Relaxed structures: La0.5Bi0.5Sc0.75In0.25O3/BaSn0.25Ti0.75O3 on NdScO3(001)

Each layer is strained to the substrate's lattice, and an alloy is one ordered cell. In a superlattice, the layers' middles were held while the interfaces relaxed.

Bulk La0.5Bi0.5Sc0.75In0.25O3, strained in its (001) plane, started from a⁻a⁻c⁺ tilts (La0.5Bi0.5Sc0.75In0.25O3), relaxed in r2SCAN:
{"group": "P-1", "cell": {"a": 5.683, "b": 5.683, "c": 8.213, "alpha": 90.03, "beta": 90.1, "gamma": 90.0}, "sites": [["Bi", "2i", 0.0106, 0.5324, 0.7468], ["In", "1a", 0, 0, 0], ["La", "2i", 0.492, 0.0408, 0.7484], ["O", "2i", 0.0968, 0.0342, 0.2549], ["O", "2i", 0.1981, 0.3031, 0.5615], ["O", "2i", 0.1987, 0.309, 0.9341], ["O", "2i", 0.3093, 0.8063, 0.5427], ["O", "2i", 0.3176, 0.8063, 0.9548], ["O", "2i", 0.3878, 0.5264, 0.2505], ["Sc", "1b", 0, 0, 0.5], ["Sc", "1e", 0.5, 0.5, 0], ["Sc", "1h", 0.5, 0.5, 0.5]]}

Bulk La0.5Bi0.5Sc0.75In0.25O3, strained in its (001) plane, started from a⁻a⁻c⁻ tilts (La0.5Bi0.5Sc0.75In0.25O3), relaxed in r2SCAN:
{"group": "P-1", "cell": {"a": 5.683, "b": 5.683, "c": 8.312, "alpha": 90.06, "beta": 90.42, "gamma": 90.0}, "sites": [["Bi", "2i", 0.4591, 0.9966, 0.7462], ["In", "1a", 0, 0, 0], ["La", "2i", 0.031, 0.4868, 0.7486], ["O", "2i", 0.0532, 0.9138, 0.7456], ["O", "2i", 0.1914, 0.682, 0.0424], ["O", "2i", 0.195, 0.6942, 0.457], ["O", "2i", 0.2944, 0.207, 0.5507], ["O", "2i", 0.304, 0.2028, 0.9434], ["O", "2i", 0.4727, 0.5918, 0.7498], ["Sc", "1b", 0, 0, 0.5], ["Sc", "1e", 0.5, 0.5, 0], ["Sc", "1h", 0.5, 0.5, 0.5]]}

A superlattice of the two layers (11 Ba, 6 Bi, 3 In, 7 La, 72 O, 10 Sc, 3 Sn and 8 Ti atoms), relaxed in r2SCAN:
120
Lattice="5.683 0 0 0 5.683 0 -0.0472 -0.0154 48.8916" pbc="T T T"
O 4.009 1.159 0.021
O 4.574 3.987 0.022
Ba 2.855 0.002 2.077
Ba 0 2.835 2.083
O 2.768 2.823 2.101
O 0.093 5.675 2.052
Ti 0.019 0.103 4.045
O 4.308 1.359 4.025
Ti 2.83 2.948 4.038
O 4.234 4.206 4.023
O 1.415 1.346 4.076
O 1.431 4.194 4.076
Ba 2.848 0.017 6.044
Ba -0.004 2.856 6.044
O 5.675 5.656 6.002
O 2.852 2.821 6.066
Sn 0 0 8.073
O 1.457 1.457 8.073
O 4.226 1.457 8.073
Ti 2.841 2.841 8.073
O 1.457 4.226 8.073
O 4.226 4.226 8.073
Ba 2.841 0 10.123
Ba 0 2.841 10.123
O 2.841 2.841 10.113
O 0 0 10.151
Ti 0 0 12.109
O 1.421 1.421 12.109
O 4.262 1.421 12.109
Ti 2.841 2.841 12.109
O 1.421 4.262 12.109
O 4.262 4.262 12.109
O 0 0 14.068
Ba 2.841 0 14.096
Ba 0 2.841 14.096
O 2.841 2.841 14.106
Sn -0.007 -0.001 16.145
O 1.446 1.459 16.139
Ti 2.827 2.846 16.137
O 1.452 4.225 16.127
O 4.221 1.458 16.162
O 4.219 4.223 16.155
Ba 2.826 0.025 18.171
O 2.787 2.836 18.183
Ba -0.011 2.86 18.181
O 0.026 5.642 18.217
O 4.276 1.383 20.1
Ti 5.652 0.116 20.202
Ti 2.845 2.964 20.187
O 4.182 4.253 20.174
O 1.417 1.314 20.28
O 1.45 4.228 20.296
O 2.951 2.649 22.098
O 5.405 5.666 22.089
La 2.89 0.148 22.16
Ba 0.006 2.91 22.195
O 1.853 4.611 23.842
O 1.07 1.79 24.203
Sc 2.817 2.818 24.273
In 0.045 5.629 24.289
O 3.864 1.04 24.372
O 4.559 3.905 24.675
Bi 0.108 2.555 26.244
O 2.27 3.034 26.318
La 2.938 5.455 26.316
O 0.531 0.21 26.379
O 4.502 4.015 27.849
O 3.893 1.089 28
Sc 2.892 2.865 28.38
Sc 5.651 5.656 28.39
O 1.725 4.566 28.726
O 1.116 1.725 28.843
La 2.776 0.23 30.392
O 3.473 2.685 30.413
Bi 0.077 3.009 30.368
O 5.115 5.51 30.387
O 1.112 1.75 31.925
O 1.788 4.576 32.095
In -0.018 -0.006 32.466
Sc 2.823 2.835 32.466
O 3.859 1.095 32.838
O 4.535 3.92 33.007
Bi 5.601 2.65 34.546
O 2.182 2.984 34.524
La 2.865 5.444 34.532
O 0.528 0.187 34.559
O 4.533 3.953 36.068
O 3.9 1.093 36.222
Sc -0.026 -0.008 36.573
Sc 2.816 2.833 36.573
O 1.732 4.573 36.923
O 1.099 1.714 37.078
La 2.767 0.222 38.613
O 3.45 2.682 38.622
Bi 0.031 3.016 38.6
O 5.104 5.479 38.586
O 1.1 1.746 40.129
O 1.769 4.575 40.301
In -0.037 -0.003 40.665
Sc 2.801 2.836 40.667
O 3.846 1.104 41.057
O 4.504 3.934 41.238
O 0.507 0.17 42.742
O 2.155 2.986 42.713
La 2.852 5.447 42.744
Bi 5.565 2.669 42.761
O 4.544 3.929 44.326
O 3.884 1.077 44.473
Sc -0.004 0.018 44.727
Sc 2.728 2.823 44.748
O 1.747 4.607 45.066
O 1.115 1.673 45.262
La 2.723 0.23 46.764
O 3.302 2.762 46.772
O 5.203 5.425 46.777
Bi 5.486 3.114 46.869
O 1.14 1.622 48.505
O 1.607 4.53 48.579
Sn 5.615 0.013 48.839
Sc 2.81 2.856 48.86
